Relaxed structures: Cmc21 K2Se3(100) on I-42d CuGaS2(110)

1 cell of K2Se3(100) on 2 of CuGaS2(110), with [001] along [1-10]; the film is strained by +1.0% and −1.0% in the plane and +0.1% along its normal. The learned potential PET-MAD placed the film on the substrate, for up to three pairs of terminations. DFT then relaxed up to 6 Å on each side of the interface, with the rest of the substrate held and the rest of the film rigid, and the same atoms of each slab alone.

The interface (24 Cu, 24 Ga, 24 K, 48 S and 36 Se atoms), relaxed in r2SCAN+rVV10:
156
Lattice="4.3727 6.0972 0 -8.5019 6.0972 0 0 0 60.48" pbc="T T F"
S -3.189 2.337 7.637
S -5.254 8.434 7.637
S -7.486 5.406 7.961
S -1.048 5.406 7.961
Cu -1.369 3.237 8.49
Ga -5.573 6.471 8.482
Ga 0.864 6.471 8.482
Cu -3.434 9.334 8.49
Cu -6.149 8.968 9.658
Cu 0.289 8.968 9.658
S -4.242 5.25 9.836
S 2.195 5.25 9.836
Ga -2.126 6.092 9.834
Ga 4.312 6.092 9.834
S 0.088 2.283 9.869
S -1.976 8.38 9.869
S -3.174 2.287 11.703
Ga -1.013 3.061 11.713
S -7.455 5.346 11.72
S -1.018 5.346 11.72
Cu -5.294 6.093 11.698
Cu 1.143 6.093 11.698
S -5.239 8.384 11.703
Ga -3.078 9.158 11.713
Cu 0 0 13.589
S 0.029 2.285 13.591
Ga -4.251 3.049 13.589
Ga 2.186 3.049 13.589
S -4.22 5.337 13.587
S 2.218 5.337 13.587
Cu -2.065 6.097 13.589
S -2.035 8.382 13.591
S -3.187 2.288 15.466
Cu -1.032 3.049 15.465
S -1.003 5.334 15.463
Ga -5.283 6.097 15.465
Ga 1.154 6.097 15.465
S -5.252 8.385 15.466
Cu -3.097 9.146 15.465
S -3.067 11.431 15.463
Ga 0 0 17.34
S 0.031 2.288 17.339
Cu -4.251 3.049 17.34
Cu 2.186 3.049 17.34
S -4.221 5.334 17.342
S 2.216 5.334 17.342
Ga -2.065 6.097 17.34
S -2.033 8.385 17.339
Ga -1.032 3.049 19.216
S -7.438 5.337 19.218
S -1.001 5.337 19.218
Cu -5.283 6.097 19.216
Cu 1.154 6.097 19.216
S -5.254 8.382 19.214
S 1.183 8.382 19.214
Ga -3.097 9.146 19.216
Cu 0 0 21.092
S 0.029 2.285 21.094
Ga -4.251 3.049 21.092
Ga 2.186 3.049 21.092
S -4.22 5.337 21.09
S 2.218 5.337 21.09
Cu -2.065 6.097 21.092
S -2.035 8.382 21.094
S -3.187 2.288 22.969
Cu -1.032 3.049 22.968
S -1.003 5.334 22.966
Ga -5.283 6.097 22.968
Ga 1.154 6.097 22.968
S -5.252 8.385 22.969
Cu -3.097 9.146 22.968
S -3.067 11.431 22.966
Ga 0.004 0.01 24.84
S 0.018 2.297 24.837
Cu 2.156 3.08 24.81
Ga -2.046 6.105 24.845
S -2.047 8.393 24.848
Cu 0.101 9.155 24.821
S -4.208 5.335 24.857
S 2.215 5.352 24.879
S -5.278 8.351 26.644
Ga -1.073 3.048 26.716
S -7.406 5.345 26.718
S -0.935 5.341 26.719
S 1.17 8.313 26.652
Ga -3.151 9.152 26.716
Cu -5.183 6.061 26.823
Cu 1.314 6.017 26.946
Cu -2.461 6.237 28.072
Cu 3.944 6.173 28.139
Ga -4.331 3.118 28.408
Ga 2.138 3.048 28.481
S -0.021 2.266 28.568
S -2.108 8.418 28.616
S -4.311 5.304 28.794
S 2.141 5.23 28.954
Se -5.422 7.782 30.302
Se 1.151 8.093 30.27
K -6.269 4.821 31.418
K -2.455 6.957 31.507
K 0.124 2.307 31.708
Se -3.179 3.583 32.025
Se -4.952 9.361 32.054
K 1.446 5.867 32.27
Se -0.288 8.822 33.664
Se -5.017 7.797 33.822
Se -4.303 11.935 33.83
Se -1.051 4.764 33.881
K -1.877 2.142 35.711
K 1.989 4.002 35.71
K -3.613 5.428 35.712
Se -0.408 6.232 35.712
Se -7.49 6.726 35.714
K -2.845 9.494 35.713
Se -0.766 4.777 37.582
Se 4.142 5.886 37.585
Se -5.022 7.826 37.655
Se -0.1 8.929 37.655
K 0.638 2.379 39.527
Se -3.239 3.677 39.53
K -6.128 5.191 39.526
K 1.405 6.446 39.529
K -2.262 7.051 39.526
Se -4.659 9.28 39.527
Se -5.017 7.825 41.397
Se -0.109 8.935 41.401
Se -0.772 4.778 41.47
Se 4.151 5.88 41.471
K -1.877 2.142 43.342
K 1.989 4.002 43.341
K -3.613 5.428 43.343
Se -0.408 6.232 43.343
Se -7.49 6.726 43.345
K -2.845 9.494 43.344
Se -0.766 4.777 45.213
Se 4.142 5.886 45.216
Se -5.022 7.826 45.286
Se -0.1 8.929 45.286
K 0.638 2.379 47.158
Se -3.239 3.677 47.161
K -6.128 5.191 47.157
K 1.405 6.446 47.16
K -2.262 7.051 47.157
Se -4.659 9.28 47.158
Se -5.099 7.847 49.041
Se -0.08 8.877 49.038
Se -0.797 4.769 49.063
Se 4.117 5.862 49.065
K -3.705 5.415 50.792
K -2.831 9.398 50.789
Se -0.585 6.177 50.987
Se -7.509 6.497 51.004
K -1.901 1.891 51.206
K 1.732 3.894 51.183
Se -1.206 4.802 52.789
Se -4.246 11.545 52.79

The strained slab of Cmc21 K2Se3(100) alone (24 K and 36 Se atoms), relaxed in r2SCAN+rVV10:
60
Lattice="4.3727 6.0972 0 -8.5019 6.0972 0 0 0 35.84" pbc="T T F"
Se -5.415 7.787 6.6
Se 0.038 8.479 6.595
K -6.109 4.887 8.161
K -2.481 6.905 8.171
Se -3.22 3.409 8.388
Se -4.807 9.172 8.395
K 0.571 2.315 8.574
K 1.438 6.308 8.583
Se -0.833 4.732 10.331
Se -5.012 7.747 10.309
Se -0.134 8.864 10.304
Se -4.317 11.864 10.336
K -1.848 2.099 12.199
K 2.018 3.959 12.198
K -3.584 5.385 12.2
Se -0.379 6.189 12.2
Se -7.461 6.683 12.202
K -2.816 9.451 12.201
Se -0.737 4.734 14.07
Se 4.171 5.844 14.073
Se -4.993 7.784 14.143
Se -0.071 8.886 14.143
K 0.667 2.337 16.015
Se -3.21 3.634 16.017
K -6.099 5.148 16.014
K 1.435 6.403 16.017
K -2.233 7.008 16.014
Se -4.63 9.237 16.015
Se -4.988 7.782 17.885
Se -0.079 8.892 17.889
Se -0.742 4.735 17.958
Se 4.18 5.837 17.959
K -1.848 2.099 19.83
K 2.018 3.959 19.829
K -3.584 5.385 19.831
Se -0.379 6.189 19.831
Se -7.461 6.683 19.833
K -2.816 9.451 19.832
Se -0.737 4.734 21.701
Se 4.171 5.844 21.704
Se -4.993 7.784 21.774
Se -0.071 8.886 21.774
K 0.667 2.337 23.646
Se -3.21 3.634 23.648
K -6.099 5.148 23.645
K 1.435 6.403 23.648
K -2.233 7.008 23.645
Se -4.63 9.237 23.646
Se -5.07 7.804 25.528
Se -0.051 8.834 25.525
Se -0.768 4.726 25.551
Se 4.146 5.819 25.552
K -3.675 5.372 27.28
K -2.802 9.355 27.277
Se -0.556 6.134 27.475
Se -7.48 6.454 27.492
K -1.872 1.848 27.694
K 1.761 3.852 27.671
Se -1.177 4.759 29.277
Se -4.217 11.502 29.277
